Relaxed structures: amorphous SiO2/HfO2 with an oxide layer of 75% Cs and 25% Al

Each slab has the added oxide between SiO2 below and HfO2 above. Learned potentials melted, quenched and relaxed it. DFT then relaxed only its middle, for up to 12 steps.

A slab (Al2Cs6Hf24O102Si24), relaxed in r2SCAN:
158
Lattice="10.5 0 0 0 10.5 0 0 0 30" pbc="T T F"
O 8.038 7.598 5.239
O 1.297 8.131 5.325
O 9.515 9.741 5.262
O 1.614 5.299 5.442
O 1.598 0.231 5.489
O 8.597 4.931 5.625
O 2.584 2.646 5.739
O 6.602 9.758 5.718
Si 0.568 9.525 5.822
Si 8.099 9.102 5.869
O 4.185 0.449 6.2
O 0.085 3.268 6.237
Si 1.607 3.85 6.247
Si 8.619 6.443 6.203
Si 1.216 6.733 6.165
Si 2.69 1.112 6.322
O 10.165 6.702 6.605
Si 9.147 3.828 6.7
O 7.977 2.748 6.866
Si 5.559 10.349 6.858
O 0.426 9.484 7.449
O 2.138 6.81 7.501
O 8.351 9.051 7.481
O 6.371 1.012 7.605
O 7.773 6.522 7.576
O 2.039 4.202 7.765
O 2.243 1.185 7.891
O 9.152 0.88 8.066
Si 7.746 1.691 8.062
O 5.19 9.317 8.09
O 9.245 4.48 8.209
Si 9.56 9.828 8.236
Si 2.451 5.575 8.513
O 6.657 4.666 8.836
Si 8.066 5.465 8.756
O 4.051 5.562 8.759
Si 2.63 1.061 9.473
O 4.19 0.663 9.594
O 7.565 2.063 9.644
Si 5.274 4.996 9.635
Si 5.057 9.799 9.653
O 1.491 5.758 9.787
O 9.72 9.386 9.751
O 8.603 6.126 10.111
O 2.4 2.478 10.225
O 4.575 3.79 10.433
O 6.409 10.298 10.423
O 1.866 10.468 10.386
O 4.415 8.571 10.496
O 5.768 6.095 10.708
Si 7.233 1.115 10.936
Si 3.274 3.302 11.306
Si 9.495 9.565 11.335
Si 1.527 5.834 11.391
O 8.605 0.431 11.571
Si 8.921 6.625 11.611
O 2.597 6.97 11.784
O 8.742 8.212 11.791
O 2.202 4.426 11.898
O 10.472 6.07 11.937
Si 3.812 8.044 11.918
O 6.591 2.099 12.045
Si 1.803 10.328 12.056
O 0.359 9.537 12.176
Si 6.048 6.028 12.296
O 4.021 2.595 12.54
O 7.681 6.095 12.552
O 3.062 9.332 12.572
O 5.037 7.279 12.785
O 1.754 1.145 12.881
O 5.66 4.593 12.921
Cs 10.137 2.794 13.017
Si 5.549 2.91 13.077
O 5.732 2.533 14.573
Cs 3.137 1.303 15.558
Cs 4.564 5.207 15.911
Cs 8.052 3.626 15.956
O 0.467 5.739 16.719
O 0.143 2.239 16.753
O 7.876 6.336 16.794
Cs 6.558 9.342 16.816
O 9.747 8.998 17.027
Cs 2.441 8.301 17.264
O 2.837 3.633 17.457
O 8.09 1.262 17.565
Hf 0.807 3.903 17.635
Hf 9.629 6.991 17.619
Hf 9.974 0.424 17.679
O 5.397 6.905 18.232
Al 6.935 6.059 18.253
O 1.363 0.292 18.458
O 6.742 4.385 18.728
O 9.72 4.593 18.727
O 5.25 1.894 18.785
Al 7.083 1.803 18.883
O 4.459 9.451 19.084
O 7.987 7.156 19.212
O 0.307 7.411 19.155
Hf 3.453 2.982 19.28
O 9.679 0.359 19.642
O 1.309 3.271 19.552
O 6.951 0.29 19.876
Hf 4.816 7.663 19.974
O 2.997 7.089 20.097
O 8.032 2.627 20.242
O 4.412 4.303 20.206
Hf 4.971 0.362 20.444
Hf 1.166 0.603 20.431
O 3.102 1.26 20.428
Hf 9.881 3.92 20.565
Hf 6.404 4.046 20.705
Hf 1.248 7.349 20.829
O 8.314 5.119 21.147
O 6.01 6.216 21.084
Hf 8.429 0.427 21.211
Hf 7.948 7.079 21.206
O 0.869 9.288 21.284
O 10.413 1.995 21.408
O 5.644 2.182 21.427
O 0.328 5.64 21.371
O 8.552 9.015 21.427
O 5.414 9.091 21.41
O 1.683 0.417 23.019
O 6.933 0.416 23.023
O 1.681 3.917 23.021
O 6.933 3.916 23.025
O 1.683 7.417 23.018
O 6.935 7.415 23.023
O 4.405 0.417 23.215
O 9.655 0.416 23.211
O 4.403 3.914 23.215
O 9.653 3.917 23.216
O 4.407 7.415 23.214
O 9.654 7.417 23.215
Hf 0.269 2.168 23.502
Hf 5.521 2.167 23.508
Hf 0.268 5.668 23.502
Hf 5.52 5.665 23.506
Hf 0.27 9.167 23.5
Hf 5.521 9.166 23.505
Hf 2.933 0.415 24.605
Hf 8.186 0.415 24.606
Hf 2.932 3.914 24.606
Hf 8.183 3.916 24.609
Hf 2.933 7.415 24.602
Hf 8.184 7.416 24.608
O 1.638 2.168 24.977
O 4.08 2.165 25.032
O 6.889 2.168 24.982
O 9.331 2.165 25.029
O 1.637 5.671 24.976
O 4.078 5.664 25.027
O 6.888 5.668 24.981
O 9.33 5.667 25.03
O 1.639 9.169 24.975
O 4.08 9.165 25.028
O 6.889 9.169 24.98
O 9.332 9.166 25.028

A slab (Al2Cs6Hf24O102Si24), relaxed in r2SCAN:
158
Lattice="10.5 0 0 0 10.5 0 0 0 30" pbc="T T F"
O 3.55 8.438 5.189
O 6.117 7.909 5.251
O 8.722 7.001 5.422
O 0.806 8.001 5.384
O 2.307 5.9 5.631
O 5.354 0.035 5.848
Si 2.321 7.546 5.811
O 6.654 5.325 5.892
Si 4.986 8.916 5.876
Si 7.18 6.887 5.981
O 6.625 2.439 6.253
Si 10.06 7.42 6.288
O 7.717 10.283 6.717
Si 6.469 0.862 6.773
O 0.992 3.598 6.824
Si 6.401 3.985 6.834
Si 1.484 5.181 6.879
O 0.138 6.085 7.049
O 9.618 8.591 7.34
O 4.889 4.062 7.404
O 2.421 7.739 7.426
O 7.299 7.582 7.467
O 4.834 8.659 7.482
Si 8.091 9.01 7.704
O 7.447 4.266 8.033
O 2.571 5.163 8.105
Si 1.266 2.675 8.159
O 0.709 1.144 8.272
Si 3.432 8.661 8.276
O 2.777 10.134 8.269
O 6.251 1.048 8.398
O 2.889 2.609 8.35
Si 3.678 4.028 8.47
O 7.328 9.238 9.085
Si 1.552 0.157 9.209
O 0.598 3.466 9.454
Si 7.159 0.234 9.634
Si 7.518 4.78 9.579
O 0.572 9.528 9.727
O 8.869 5.593 9.809
O 3.628 8.087 9.773
O 4.104 4.382 9.98
O 6.26 5.756 10.028
O 8.709 0.335 10.206
O 2.115 0.986 10.451
O 7.415 3.523 10.645
O 9.379 8.01 10.595
O 6.099 0.176 10.838
O 0.715 5.767 10.831
Si 9.814 9.616 10.818
Si 0.751 4.099 10.95
Si 9.684 6.475 10.921
Si 5.036 5.24 10.955
Si 3.533 7.855 11.306
O 4.278 1.991 11.448
Si 2.671 1.885 11.644
O 2.08 3.392 11.604
O 4.199 6.486 11.686
Si 5.433 1.027 12.018
O 10.11 3.77 12.056
Si 6.918 3.499 12.215
O 5.568 4.43 12.236
O 2.97 8.902 12.282
O 10.222 9.912 12.274
O 9.196 6.163 12.443
O 6.564 1.986 12.672
O 2.433 1.031 13.005
O 4.818 10.481 13.074
Si 9.422 4.721 13.24
O 7.91 4.077 13.316
Si 3.229 10.169 13.481
Cs 9.372 1.029 14.387
O 10.104 4.846 14.638
Cs 0.405 7.96 14.77
Cs 6.582 7.107 14.94
O 2.986 9.636 14.895
O 8.302 9.265 15.893
Cs 5.783 0.407 15.986
O 8.904 2.961 16.366
O 8.804 6.574 16.535
Cs 3.854 4.188 16.763
Hf 9.6 4.809 16.842
O 0.938 4.484 17.39
Cs 1.281 1.06 17.495
Hf 8.645 8.41 17.58
O 0.194 8.65 17.617
O 5.585 6.307 17.673
Al 8.359 2.474 17.94
O 6.467 9.155 18.026
O 6.979 1.488 18.183
O 8.184 4.194 18.509
O 3.303 9.056 18.635
Hf 5.044 8.004 18.781
O 0.023 6.356 19.002
O 9.639 2.172 19.132
O 2.598 3.182 19.09
O 7.885 6.941 19.119
Hf 1.36 8.12 19.143
O 8.707 9.895 19.145
Hf 6.506 5.36 19.225
O 2.681 6.443 19.198
Hf 1.417 4.823 19.374
Hf 6.733 0.154 19.641
O 5.362 3.814 19.595
O 4.823 1.126 19.97
O 1.184 10.037 19.96
O 5.201 6.577 20.273
O 5.362 9.254 20.356
Hf 3.877 2.89 20.549
Hf 8.939 3.206 20.646
Hf 9.18 6.586 20.609
Hf 3.449 10.105 20.579
O 10.422 4.501 20.734
O 0.139 8.007 20.826
Hf 9.752 9.8 20.808
Al 3.571 6.483 20.938
O 7.929 1.244 21.079
O 2.819 4.834 21.142
O 7.777 4.887 21.055
O 2.83 8.145 21.143
O 2.633 1.34 21.233
O 8.215 8.371 21.24
O 3.88 3.044 22.791
O 9.129 3.041 22.79
O 3.881 6.533 22.79
O 9.129 6.538 22.789
O 3.883 10.033 22.785
O 9.136 10.035 22.789
O 1.35 3.036 22.98
O 6.601 3.038 22.984
O 1.351 6.535 22.981
O 6.602 6.536 22.986
O 1.355 10.036 22.988
O 6.606 10.034 22.978
Hf 2.467 1.288 23.27
Hf 7.719 1.288 23.266
Hf 2.47 4.787 23.272
Hf 7.719 4.787 23.272
Hf 2.47 8.285 23.268
Hf 7.722 8.285 23.271
Hf 5.132 3.036 24.376
Hf 10.381 3.037 24.374
Hf 5.133 6.534 24.377
Hf 10.383 6.535 24.375
Hf 5.135 10.034 24.369
Hf 10.382 10.035 24.377
O 3.836 1.289 24.741
O 9.083 1.29 24.742
O 9.088 4.793 24.747
O 3.839 8.287 24.74
O 9.089 8.288 24.747
O 1.026 1.288 24.799
O 6.277 1.283 24.791
O 1.03 4.784 24.798
O 3.837 4.793 24.75
O 6.281 4.783 24.801
O 1.032 8.284 24.797
O 6.282 8.288 24.798

A slab (Al2Cs6Hf24O102Si24), relaxed in r2SCAN:
158
Lattice="10.5 0 0 0 10.5 0 0 0 30" pbc="T T F"
O 10.174 3.996 5.28
O 0.719 6.55 5.348
O 10.313 9.225 5.44
O 7.575 3.194 5.582
O 9.475 1.37 5.671
O 2.319 4.42 5.658
O 6.128 1.006 5.758
O 4.923 3.544 5.932
Si 0.816 5 5.912
Si 9.132 2.937 5.988
Si 0.765 8.012 6.051
O 2.261 8.677 6.111
O 4.152 6.164 6.2
Si 10.264 0.127 6.325
Si 6.217 2.586 6.259
O 5.412 8.695 6.334
Si 3.755 4.588 6.431
O 3.888 0.28 6.511
O 1.303 0.606 6.541
Si 5.433 10.312 6.652
Si 2.505 10.096 6.913
Si 4.936 7.294 7.077
O 0.504 5.069 7.51
O 6.242 6.45 7.524
O 9.269 3.171 7.592
O 0.287 7.834 7.596
O 9.679 10.195 7.787
O 6.409 2.52 7.884
O 8.171 8.088 7.945
O 3.454 4.271 7.995
O 6.099 10.469 8.135
Si 9.619 8.668 8.345
Si 9.75 4.507 8.377
O 4.032 7.667 8.381
O 8.523 5.543 8.504
Si 7.463 6.754 8.517
O 2.544 9.824 8.506
Si 6.594 1.3 8.945
O 1.518 2.991 9.223
Si 2.969 3.683 9.367
Si 3.238 8.664 9.42
O 8.138 1.23 9.509
O 9.703 8.497 9.929
O 9.981 4.191 9.97
O 6.804 7.021 9.97
O 3.753 2.474 10.058
O 2.016 7.867 10.189
O 5.897 1.272 10.371
O 2.946 4.977 10.356
Si 0.522 3.059 10.486
O 4.124 9.332 10.556
O 10.413 1.611 10.791
Si 8.777 1.282 11.026
Si 4.708 1.888 11.217
Si 9.29 8.727 11.465
Si 6.612 7.24 11.563
O 8.787 10.243 11.678
O 1.302 3.656 11.847
Si 2.347 4.962 11.847
Si 1.666 7.847 11.768
O 5.237 3.174 12.043
O 8.187 7.64 12.009
O 8.278 2.311 12.097
O 6.074 5.794 12.14
O 5.693 8.418 12.108
O 4.155 0.692 12.157
O 1.478 6.276 12.204
O 0.228 8.513 12.22
Si 4.326 9.409 12.303
O 2.81 8.642 12.576
Si 5.205 4.58 12.885
O 3.557 4.907 12.911
Cs 8.945 4.904 13.138
Cs 1.419 0.658 13.297
O 4.605 9.618 13.955
Cs 6.666 1.335 14.206
O 5.735 4.347 14.337
Al 4.453 9.591 15.673
Cs 3.067 5.03 16.019
O 3.862 0.624 16.352
O 1.01 7.463 16.382
O 8.216 7.609 16.363
O 3.779 8.212 16.479
O 6.015 9.852 16.604
Cs 6.796 4.69 16.747
Cs 1.103 1.413 16.967
Hf 9.919 7.402 17.443
Al 2.364 7.985 17.431
O 9.466 5.452 17.634
Hf 7.069 8.531 17.639
Hf 5.004 0.936 17.977
O 6.663 2.164 18.245
O 3.932 2.602 18.153
O 8.915 9.18 18.259
O 1.514 9.304 18.31
O 2.542 6.626 18.575
O 6.734 6.848 18.77
O 1.593 3.069 19.194
O 6.636 9.981 19.215
O 3.864 10.219 19.339
O 10.32 7.028 19.492
O 9.07 3.163 19.566
Hf 9.23 5.244 19.585
Hf 3.571 3.057 20.015
O 5.307 4.343 19.966
O 0.018 0.509 20.109
Hf 6.892 2.826 20.074
Hf 1.904 10.023 20.082
Hf 8.676 9.993 20.092
Hf 1.638 6.388 20.284
O 5.184 1.646 20.41
Hf 0.345 2.664 20.536
Hf 5.938 6.247 20.455
O 0.245 4.77 20.704
Hf 5.349 9.919 20.712
O 7.616 4.948 20.805
O 5.051 8.009 20.766
O 7.854 1.179 20.912
O 2.462 1.409 20.914
O 2.857 4.831 20.901
O 2.275 8.255 20.91
O 8.048 8.378 20.948
O 1.286 3.025 22.512
O 6.537 3.027 22.517
O 1.277 6.511 22.515
O 6.527 6.511 22.517
O 1.284 10.014 22.514
O 6.536 10.014 22.515
O 3.811 3.02 22.709
O 9.06 3.016 22.707
O 3.803 6.519 22.716
O 9.054 6.513 22.711
O 3.807 10.016 22.71
O 9.061 10.011 22.703
Hf 2.696 1.269 22.998
Hf 7.947 1.263 22.997
Hf 2.69 4.767 23.002
Hf 7.937 4.763 23.002
Hf 2.69 8.266 23.002
Hf 7.942 8.262 22.999
Hf 0.028 3.016 24.095
Hf 5.279 3.019 24.099
Hf 0.023 6.511 24.099
Hf 5.274 6.516 24.102
Hf 0.027 10.011 24.094
Hf 5.277 10.016 24.096
O 1.318 1.268 24.463
O 4.13 1.267 24.525
O 6.57 1.268 24.463
O 9.379 1.262 24.522
O 1.314 4.765 24.473
O 4.123 4.767 24.531
O 6.564 4.767 24.478
O 9.373 4.763 24.528
O 1.315 8.264 24.47
O 4.125 8.271 24.532
O 6.567 8.264 24.468
O 9.375 8.264 24.527

A slab (Al2Cs6Hf24O102Si24), relaxed in r2SCAN:
158
Lattice="10.5 0 0 0 10.5 0 0 0 30" pbc="T T F"
O 3.506 0.895 5.169
O 6.03 0.002 5.296
O 0.724 1.404 5.32
O 8.492 1.073 5.397
O 3.828 8.836 5.608
Si 4.524 10.298 5.832
Si 2.151 1.126 6.052
Si 7.138 0.727 6.242
Si 9.848 1.529 6.177
O 7.426 4.479 6.226
O 1.508 7.546 6.17
O 4.62 3.964 6.282
O 1.972 4.996 6.378
O 9.909 5.659 6.46
O 9.697 3.078 6.583
Si 2.565 8.672 6.653
O 6.497 2.115 6.813
Si 0.924 6.165 6.844
O 1.912 10.171 6.774
O 2.488 2.455 6.948
Si 6.124 3.7 6.885
Si 3.104 3.962 6.949
Si 8.919 4.444 6.931
O 7.571 10.186 7.426
O 4.598 0.019 7.47
O 9.974 0.565 7.49
O 3.237 8.404 8.127
Si 8.942 10.105 8.308
O 6.092 4.233 8.428
O 3.309 4.565 8.414
O 0.801 6.593 8.413
O 9.435 8.549 8.543
O 8.658 4.427 8.55
Si 4.135 9.627 8.755
Si 4.682 4.348 9.348
Si 10.278 7.432 9.309
O 5.372 8.962 9.578
O 8.755 0.145 9.828
Cs 1.022 2.397 9.821
O 3.244 10.461 9.842
O 9.184 6.483 9.935
O 4.377 2.867 9.979
Si 8.849 4.803 10.179
O 0.818 8.325 10.189
O 8.597 3.045 10.53
O 4.69 5.403 10.539
O 7.521 5.18 11.099
O 10.272 4.781 11.211
Si 5.682 8.674 11.167
Si 8.511 10.153 11.368
O 7.208 9.199 11.477
Si 3.314 10.421 11.481
O 6.187 1.999 11.602
Si 4.666 2.589 11.558
Si 0.71 8.668 11.746
Si 7.764 2.436 11.755
O 5.366 7.278 11.813
O 3.499 1.469 11.985
O 9.82 9.458 12.01
O 4.661 9.7 11.955
O 1.954 9.717 12.073
O 8.402 1.014 12.248
Si 4.847 5.644 12.24
O 4.553 3.88 12.468
Si 0.001 5.711 12.547
O 0.602 7.235 12.466
Si 7.639 5.079 12.707
O 7.877 3.468 13.031
O 9 5.82 13.249
O 3.539 6.051 13.172
O 6.223 5.549 13.273
O 1.092 4.95 13.472
Cs 1.277 1.802 14.24
Si 2.442 5.56 14.301
Cs 5.729 8.757 14.707
Cs 6.404 2.03 15.118
O 2.855 4.314 15.246
O 1.887 6.798 15.164
O 2.498 9.562 16.001
O 3.858 1.561 16.162
Cs 9.93 5.294 16.297
O 4.244 7.144 16.447
Al 2.663 7.844 16.353
O 6.926 7.322 16.716
O 5.365 4.233 16.848
Hf 3.537 3.382 16.936
O 9.732 8.21 17.037
O 1.541 2.347 17.257
Hf 2.598 0.485 17.373
Hf 5.534 6.12 17.484
O 2.108 7.794 18.055
Hf 8.135 7.901 18.174
Al 0.474 8.435 18.228
O 7.477 9.773 18.439
O 0.84 10.143 18.537
O 3.09 4.527 18.576
O 7.353 5.709 18.576
O 3.709 9.978 18.74
O 3.507 2.031 18.776
Cs 7.721 2.754 18.754
O 0.305 4.634 18.899
Hf 1.44 2.967 19.266
O 4.709 6.729 19.363
O 10.075 7.461 19.45
O 10.237 1.964 19.636
Hf 3.331 8.285 19.813
O 5.877 1.137 20.228
O 7.318 7.821 20.167
Hf 7.012 9.941 20.338
Hf 0.341 0.307 20.448
Hf 3.935 0.753 20.381
Hf 3.594 5.232 20.367
Hf 0.25 5.818 20.412
Hf 7.103 5.89 20.53
O 2.22 6.749 20.512
O 2.001 1.544 20.692
O 5.486 4.606 20.897
O 8.873 4.989 20.904
O 5.036 9.303 20.877
O 2.095 9.49 20.924
O 8.987 9.946 20.934
O 1.87 4.263 20.962
O 0.184 0.375 22.603
O 3.679 0.373 22.607
O 7.183 0.374 22.609
O 0.186 5.624 22.6
O 3.671 5.625 22.6
O 7.175 5.624 22.596
O 0.185 3.098 22.802
O 3.682 3.097 22.8
O 7.187 3.099 22.797
O 0.179 8.349 22.795
O 3.678 8.348 22.801
O 7.18 8.348 22.792
Hf 1.933 4.215 23.088
Hf 5.432 4.214 23.081
Hf 8.936 4.213 23.084
Hf 1.929 9.466 23.088
Hf 5.43 9.465 23.091
Hf 8.931 9.466 23.087
Hf 0.185 1.626 24.191
Hf 3.684 1.628 24.191
Hf 7.185 1.631 24.191
Hf 0.179 6.88 24.185
Hf 3.676 6.876 24.185
Hf 7.178 6.878 24.18
O 1.931 0.334 24.563
O 5.433 0.335 24.564
O 8.938 0.335 24.561
O 1.935 2.777 24.618
O 5.436 2.778 24.611
O 8.934 2.778 24.618
O 1.929 5.586 24.562
O 5.426 5.585 24.55
O 8.929 5.587 24.551
O 1.925 8.028 24.615
O 5.431 8.025 24.613
O 8.926 8.027 24.612

A slab (Al2Cs6Hf24O102Si24), relaxed in r2SCAN:
158
Lattice="10.5 0 0 0 10.5 0 0 0 30" pbc="T T F"
O 4.682 3.587 5.271
O 5.248 6.187 5.349
O 3.889 1.062 5.355
O 7.399 4.626 5.383
O 4.439 8.883 5.446
O 2.062 2.992 5.708
O 0.279 1.008 5.788
Si 5.783 4.693 5.767
Si 3.622 2.554 5.994
O 9.86 3.636 5.959
O 8.658 9.953 6.044
O 9.553 6.292 6.117
Si 5.192 7.603 6.144
Si 4.602 10.347 6.153
O 6.201 0.14 6.32
Si 0.587 2.57 6.28
Si 8.778 4.847 6.284
O 6.732 8.081 6.42
O 0.325 8.695 6.555
Si 10.162 10.208 6.585
Si 7.301 9.563 6.823
Si 10.303 7.266 7.209
O 5.727 4.439 7.359
O 4.367 7.405 7.514
O 3.867 2.398 7.614
O 4.069 10.345 7.698
O 8.222 4.952 7.83
O 1.017 6.368 7.825
O 0.714 2.523 7.896
O 10.142 0.188 8.139
O 7.586 9.566 8.426
Si 6.739 4.906 8.517
O 9.318 7.638 8.453
Si 4.22 1.172 8.64
Si 10.347 1.604 8.907
Si 4.479 6.776 8.987
O 8.895 2.285 9.116
O 3.223 5.776 9.217
O 5.966 6.158 9.165
O 5.68 1.474 9.262
Si 1.602 6.019 9.318
Si 8.497 8.635 9.453
O 6.846 3.872 9.737
O 3.215 0.951 9.891
O 0.923 4.681 10.005
O 4.454 7.997 10.042
O 0.585 1.485 10.31
Si 8.099 3.042 10.29
O 1.329 7.239 10.336
O 9.411 9.612 10.402
O 7.762 7.693 10.556
Si 6.082 1.123 10.799
O 6.149 10.015 10.834
O 9.037 4.066 11.088
Si 5.062 8.858 11.243
O 7.426 1.896 11.251
Si 0.075 4.483 11.397
Si 3.475 0.737 11.485
O 4.85 1.583 11.79
O 3.795 9.693 11.85
Si 0.708 1.609 11.905
Si 1.213 7.166 11.988
Si 9.682 9.539 12.008
O 0.204 5.838 12.237
Si 7.498 7.647 12.214
O 2.214 1.21 12.341
O 0.553 3.179 12.293
O 5.857 7.982 12.329
O 0.378 8.527 12.379
O 10.128 0.554 12.54
O 8.324 9.031 12.742
Cs 4.489 4.798 12.845
O 2.524 6.967 12.802
O 7.795 6.36 13.024
Cs 8.159 4.011 14.551
Cs 4.011 8.624 14.685
O 2.676 3.591 15.402
Cs 0.916 5.874 15.447
O 5.664 4.375 15.488
Cs 9.475 0.123 15.884
O 1.987 0.396 15.938
Al 2.208 2.131 16.28
O 3.546 6.261 16.509
Hf 4.183 4.384 16.605
O 0.711 2.441 17.204
Al 2.021 9.721 17.249
O 3.705 2.304 17.293
Cs 7.066 7.11 17.291
O 0.673 8.549 17.439
O 3.486 8.827 17.42
Hf 3.63 7.091 18.424
O 8.067 3.735 18.537
O 4.95 5.348 18.478
O 1.946 0.351 18.726
O 1.872 5.784 18.686
O 9.292 6.226 18.683
O 5.688 0.567 18.85
O 9.043 1.075 18.955
Hf 0.41 7.264 19.025
Hf 3.885 1.6 19.11
Hf 0.444 2.01 19.081
Hf 7.161 2.212 19.427
O 5.053 8.01 19.545
O 5.203 2.972 19.66
O 7.584 8.961 19.722
O 2.364 2.832 19.779
O 2.327 8.028 19.779
O 10.491 3.628 20.101
Hf 8.817 4.854 20.14
O 10.481 8.802 20.264
Hf 5.776 9.628 20.279
Hf 1.845 4.702 20.401
Hf 5.573 4.858 20.372
Hf 8.973 10.119 20.411
Hf 1.868 9.767 20.494
O 3.743 0.257 20.762
O 7.182 6.015 20.796
O 0.357 0.749 20.869
O 7.263 0.725 20.947
O 7.326 3.483 20.889
O 3.703 5.593 20.867
O 0.275 6.012 20.871
O 1.989 4.718 22.528
O 5.487 4.718 22.527
O 8.983 4.72 22.53
O 1.998 9.968 22.524
O 5.499 9.968 22.529
O 8.994 9.97 22.525
O 1.991 1.997 22.718
O 5.492 1.996 22.725
O 8.991 2 22.721
O 1.992 7.247 22.722
O 5.494 7.247 22.724
O 8.993 7.247 22.723
Hf 0.241 0.885 23.003
Hf 3.741 0.883 23.008
Hf 7.242 0.883 23.011
Hf 0.241 6.134 23.01
Hf 3.742 6.134 23.009
Hf 7.241 6.133 23.012
Hf 1.989 3.469 24.111
Hf 5.488 3.471 24.113
Hf 8.988 3.47 24.114
Hf 1.995 8.721 24.11
Hf 5.496 8.721 24.114
Hf 8.995 8.721 24.111
O 0.241 2.322 24.535
O 3.736 2.326 24.533
O 7.24 2.323 24.539
O 0.234 4.765 24.484
O 3.737 4.768 24.485
O 7.232 4.765 24.488
O 0.245 7.575 24.538
O 3.744 7.577 24.533
O 7.246 7.573 24.539
O 0.244 10.017 24.477
O 3.746 10.019 24.485
O 7.247 10.017 24.487

A slab (Al2Cs6Hf24O102Si24), relaxed in r2SCAN:
158
Lattice="10.5 0 0 0 10.5 0 0 0 30" pbc="T T F"
O 6.951 3.549 5.248
O 6.337 0.711 5.318
O 4.456 2.57 5.619
O 8.089 6.135 5.574
O 9.718 8.455 5.631
Si 6.037 2.273 5.76
O 7.079 8.586 5.8
O 1.895 8.942 5.782
O 0.237 0.528 5.925
Si 7.242 4.876 6.22
Si 8.378 7.651 6.166
Si 0.393 9.435 6.224
Si 6.135 9.835 6.239
O 2.039 2.406 6.255
O 3.613 6.975 6.31
O 4.548 9.423 6.29
O 5.799 5.492 6.614
Si 3.227 8.515 6.637
O 9.952 2.892 6.746
Si 0.662 1.818 6.831
Si 3.451 2.865 6.874
O 3.433 4.455 7.156
Si 4.321 5.8 7.18
O 6.229 2.314 7.357
O 8.01 4.345 7.565
O 6.647 10.227 7.737
O 8.595 7.397 7.753
O 0.296 9.447 7.837
Si 8.977 3.139 8.029
O 2.76 8.645 8.211
O 3.767 2.085 8.292
Si 6.831 1.205 8.358
O 0.946 1.65 8.442
O 8.358 1.677 8.46
O 4.397 6.359 8.677
Si 1.286 8.733 8.899
O 0.512 7.299 9.075
Si 9.389 7.536 9.178
O 9.856 3.55 9.446
O 6.27 1.033 9.821
Si 3.401 2.578 9.835
O 8.84 6.15 9.823
Si 0.476 2.131 9.895
O 3.996 4.056 9.867
O 9.104 8.833 10.085
Si 4.262 5.592 10.177
O 1.306 9.569 10.235
O 1.859 2.767 10.386
Si 9.488 4.914 10.573
O 10.14 1.172 10.803
Cs 6.055 8.626 10.765
O 4.044 1.567 10.888
O 2.985 6.279 10.914
Al 10.27 9.875 11.041
O 5.69 5.558 11.062
O 0.427 5.179 11.16
Si 5.646 1.451 11.293
O 6.113 2.994 11.397
O 8.261 4.394 11.452
Si 6.647 4.407 11.852
Si 1.698 5.973 11.942
O 5.959 0.445 12.426
O 1.011 7.251 12.6
O 10.295 9.537 12.71
O 2.164 4.787 12.912
Cs 2.271 1.635 13.43
O 6.751 4.511 13.441
Si 0.987 8.707 13.525
O 2.381 9.417 13.502
O 4.346 4.226 14.194
Si 2.953 5.086 14.357
O 3.183 6.609 14.539
Cs 9.548 5.772 14.618
Cs 4.822 8.969 14.733
Si 5.82 4.395 14.83
Cs 8.6 1.532 15.008
O 0.332 8.457 15.018
O 2.006 4.234 15.387
O 6.299 5.662 15.684
O 6.114 3.153 15.859
O 3.304 1.931 16.108
Si 2.346 3.174 16.628
O 8.862 3.955 16.669
Hf 10.204 8.802 16.931
O 0.925 2.728 17.213
O 9.003 7.345 17.265
O 9.103 10.361 17.324
Hf 7.081 4.715 17.395
Cs 3.347 6.99 17.412
Hf 4.801 2.338 17.506
O 3.42 3.875 17.625
Hf 10.071 3.896 18.28
O 6.338 6.241 18.44
O 0.972 8.733 18.394
O 6.461 1.309 18.537
O 5.829 3.74 18.579
O 1.062 5.125 18.785
O 3.816 1.382 18.933
O 8.5 5.05 18.934
O 7.29 8.986 18.987
Hf 8.171 0.353 19.113
Hf 8.097 7.086 19.114
O 4.231 8.96 19.238
O 9.548 2.236 19.33
Al 3.448 10.406 19.799
O 4.042 6.002 19.927
Hf 2.359 5.082 20.285
Hf 5.717 5.096 20.322
O 9.844 10.34 20.291
O 9.534 7.45 20.367
Hf 0.572 8.54 20.394
Hf 0.491 1.534 20.548
Hf 5.463 1.988 20.53
Hf 5.808 8.974 20.45
O 4.259 3.583 20.727
O 1.884 10.482 20.674
O 1.548 3.239 20.833
O 7.097 0.117 20.9
O 1.788 6.975 20.924
O 6.744 7.014 20.852
O 6.892 3.396 20.963
O 4.619 0.134 21.052
O 0.532 1.717 22.56
O 5.781 1.717 22.567
O 0.532 5.218 22.561
O 5.781 5.216 22.567
O 0.533 8.716 22.562
O 5.782 8.716 22.566
O 3.059 1.712 22.762
O 8.307 1.712 22.762
O 3.059 5.212 22.76
O 8.308 5.213 22.761
O 3.061 8.712 22.758
O 8.31 8.711 22.762
Hf 1.947 3.462 23.045
Hf 1.947 6.962 23.044
Hf 1.947 10.462 23.046
Hf 7.196 3.462 23.051
Hf 7.196 6.962 23.051
Hf 7.197 10.461 23.051
Hf 9.784 1.711 24.146
Hf 9.783 5.212 24.147
Hf 4.532 8.71 24.149
Hf 9.784 8.71 24.148
Hf 4.532 1.71 24.151
Hf 4.531 5.211 24.151
O 0.579 3.463 24.517
O 5.828 3.464 24.525
O 0.58 6.964 24.519
O 5.827 6.965 24.524
O 0.579 10.466 24.518
O 5.828 10.464 24.523
O 3.387 3.463 24.573
O 8.639 3.462 24.573
O 3.386 6.961 24.572
O 8.639 6.961 24.575
O 3.387 10.461 24.573
O 8.639 10.461 24.574
